Relaxed surfaces of InAg2GaS4 (I-4)

Miller indices refer to the conventional cell with roughly a = 5.8 Å, c = 10.8 Å. A slab's termination, or an adsorbate's site, needn't be the most stable one. Unless it was free, the lattice is the bulk crystal's, which may come from another functional.

A (101) slab (6 Ag, 3 Ga, 3 In and 12 S atoms), relaxed in r2SCAN+rVV10 with the first 10 atoms held:
24
Lattice="5.7976 0 0 -2.8988 6.1306 0 0 0 28.997" pbc="T T F"
Ag 0 4.76 11.58
S 4.437 2.755 12.309
Ga 0 1.009 12.857
S 1.59 5.37 13.451
In 2.899 3.389 14.134
S 1.36 1.517 14.615
Ag 0 5.769 15.411
S -1.59 3.915 16.162
Ag 0 2.019 16.688
S 4.437 0.013 17.417
S -1.233 5.574 7.337
S 4.391 1.936 8.161
Ga -0.364 3.879 8.387
In 5.745 0.048 8.96
S 1.482 4.15 9.587
Ag 3.012 2.145 10.281
S 1.255 0.482 11.044
Ga 2.908 4.421 17.96
S 1.637 2.612 18.552
In 3.014 0.688 19.357
S -1.42 4.844 19.677
Ag -0.232 2.61 20.172
Ag 2.777 5.992 20.97
S 3.923 1.314 21.528

A (110) slab (12 Ag, 6 Ga, 6 In and 24 S atoms), relaxed in r2SCAN+rVV10 with the first 24 atoms held:
48
Lattice="8.1991 0 0 0 10.804 0 0 0 26.6986" pbc="T T F"
S 6.113 1.422 11.137
S 2.013 6.824 11.137
Ag 0 0 11.3
In 4.1 0 11.3
In 0 5.402 11.3
Ag 4.1 5.402 11.3
S 2.086 1.422 11.462
S 6.186 6.824 11.462
Ga 2.05 2.701 13.349
Ag 6.149 2.701 13.349
S 0.162 3.98 13.313
Ag 2.05 8.103 13.349
Ga 6.149 8.103 13.349
S 4.262 9.382 13.313
S 3.937 3.98 13.386
S 8.037 9.382 13.386
S 2.013 1.422 15.237
S 6.113 6.824 15.237
In 0 0 15.399
Ag 4.1 0 15.399
Ag 0 5.402 15.399
In 4.1 5.402 15.399
S 6.186 1.422 15.562
S 2.086 6.824 15.562
S 2.331 6.947 7.126
S 6.105 1.695 7.318
Ag 1.026 5.219 8.005
In 7.222 0.029 8.418
S 4.463 4.46 8.954
Ga 2.364 7.837 9.075
S 3.88 9.577 9.16
Ga 5.987 2.929 9.261
S 0.222 9.093 9.386
S 8.166 3.722 9.497
Ag 5.997 8.487 9.593
Ag 2.596 3.23 9.815
Ag 5.603 8.632 16.884
Ag 2.202 3.085 17.106
S 0.033 9.124 17.202
S 7.977 3.691 17.313
Ga 2.212 8.331 17.438
S 4.319 4.175 17.539
Ga 5.836 2.435 17.624
S 3.736 9.862 17.744
In 0.978 5.431 18.28
Ag 7.173 10.621 18.694
S 2.094 7.097 19.381
S 5.868 1.545 19.573

A (101) slab (6 Ag, 3 Ga, 3 In and 12 S atoms), relaxed in r2SCAN+rVV10 with the first 10 atoms held:
24
Lattice="5.7976 0 0 -2.8988 6.1306 0 0 0 28.9292" pbc="T T F"
S 1.36 1.517 11.512
Ag 0 5.769 12.309
S -1.59 3.915 13.059
Ag 0 2.019 13.586
S 4.437 0.013 14.314
Ga 2.899 4.399 14.863
S 1.59 2.629 15.457
In 2.899 0.648 16.14
S -1.538 4.907 16.621
Ag 0 3.028 17.417
S 0.93 0.457 7.67
Ag 2.801 1.821 8.086
Ag -0.289 5.202 8.841
S -1.233 2.87 9.256
Ga 0.078 0.997 9.666
S 1.623 5.395 10.37
In 2.897 3.383 11.039
S 4.195 1.173 18.166
Ag 3.081 5.595 18.787
S 1.668 3.507 19.298
Ga 2.929 1.682 20.025
In -0.325 3.986 20.59
S 1.565 0.045 20.784
S 4.296 2.244 21.698

A (102) slab (12 Ag, 6 Ga, 6 In and 24 S atoms), relaxed in r2SCAN+rVV10 with the first 16 atoms held:
48
Lattice="5.7976 0 0 0 15.8486 0 0 0 24.5422" pbc="T T F"
S 1.36 15.483 11.152
In 2.899 1.562 11.301
S 1.59 3.657 11.293
Ga 2.899 5.524 11.301
S 1.538 7.353 11.344
Ag 2.899 9.486 11.301
Ag 2.899 13.448 11.301
S 1.309 11.451 11.414
S 4.259 5.438 13.128
Ag 0 3.403 13.277
In 0 7.365 13.277
S 4.489 9.46 13.269
Ga 0 11.327 13.277
S 4.437 13.156 13.32
Ag 0 15.289 13.277
S 4.207 1.406 13.39
S 1.373 3.795 6.798
S 1.613 7.839 7.146
S 1.067 15.648 7.26
S 1.564 11.477 7.428
Ag 2.477 1.778 7.828
In 2.452 5.608 7.797
Ag 2.505 13.832 7.934
Ga 2.583 9.626 8.027
Ag 0.332 3.566 9.054
Ag 0.12 7.447 9.193
S 4.417 9.56 9.244
Ga 0.066 15.619 9.216
In 5.79 11.689 9.333
S 4.461 1.614 9.381
S 4.495 13.732 9.356
S 4.243 5.543 9.45
S 1.353 11.212 15.116
S 1.689 3.214 15.199
S 1.622 15.23 15.206
Ga 2.897 1.215 15.258
Ag 3.09 5.361 15.42
S 1.314 7.232 15.37
In 2.989 13.102 15.383
Ag 3.083 9.34 15.466
In 5.449 3.253 16.48
Ag 5.476 14.874 16.658
Ga 5.378 7.227 16.788
Ag 5.246 11.021 16.791
S 4.215 1.293 17.101
S 4.548 5.261 17.501
S 4.09 13.086 17.51
S 4.307 8.882 17.615

A (211) slab (10 Ag, 5 Ga, 5 In and 20 S atoms), relaxed in r2SCAN+rVV10 with the first 14 atoms held:
40
Lattice="6.7814 0 0 -0.6534 10.6201 0 0 0 26.6914" pbc="T T F"
S 1.953 2.179 11.119
Ga 2.737 8.246 11.612
S 0.578 8.906 11.928
Ag 1.825 4.443 12.242
S 6.212 5.12 12.702
Ag 0.912 0.639 12.873
S 5.338 1.565 13.221
In 6.128 7.455 13.503
S 3.778 8.204 13.64
Ga 5.216 3.651 14.133
S 3.056 4.311 14.449
Ag 3.65 10.468 14.764
S 1.909 0.525 15.223
Ag 2.737 6.664 15.394
S 1.701 3.816 7.583
S 0.824 0.264 7.787
Ag 3.94 3.572 8.263
S 5.944 6.894 8.357
Ag 2.175 10.134 8.742
In 1.133 5.769 8.941
Ga 0.967 2.108 8.985
Ag -0.382 9.097 9.514
S 5.697 2.941 9.681
Ag 5.314 5.524 10.341
S 3.924 9.666 10.26
S 2.837 6.174 10.665
In 4.284 1.409 11.01
S 0.374 7.588 15.751
In 1.845 2.827 16.046
S 6.307 3.71 16.141
Ga 0.276 9.682 16.698
S 4.88 10.32 17.047
Ag 4.852 2.08 17.365
Ag -0.133 5.801 17.639
S 4.061 6.364 17.632
In 3.286 8.633 17.896
S 2.732 2.903 18.345
Ga 2.445 5.106 18.675
S 1.33 9.714 18.667
S 0.916 5.996 19.823
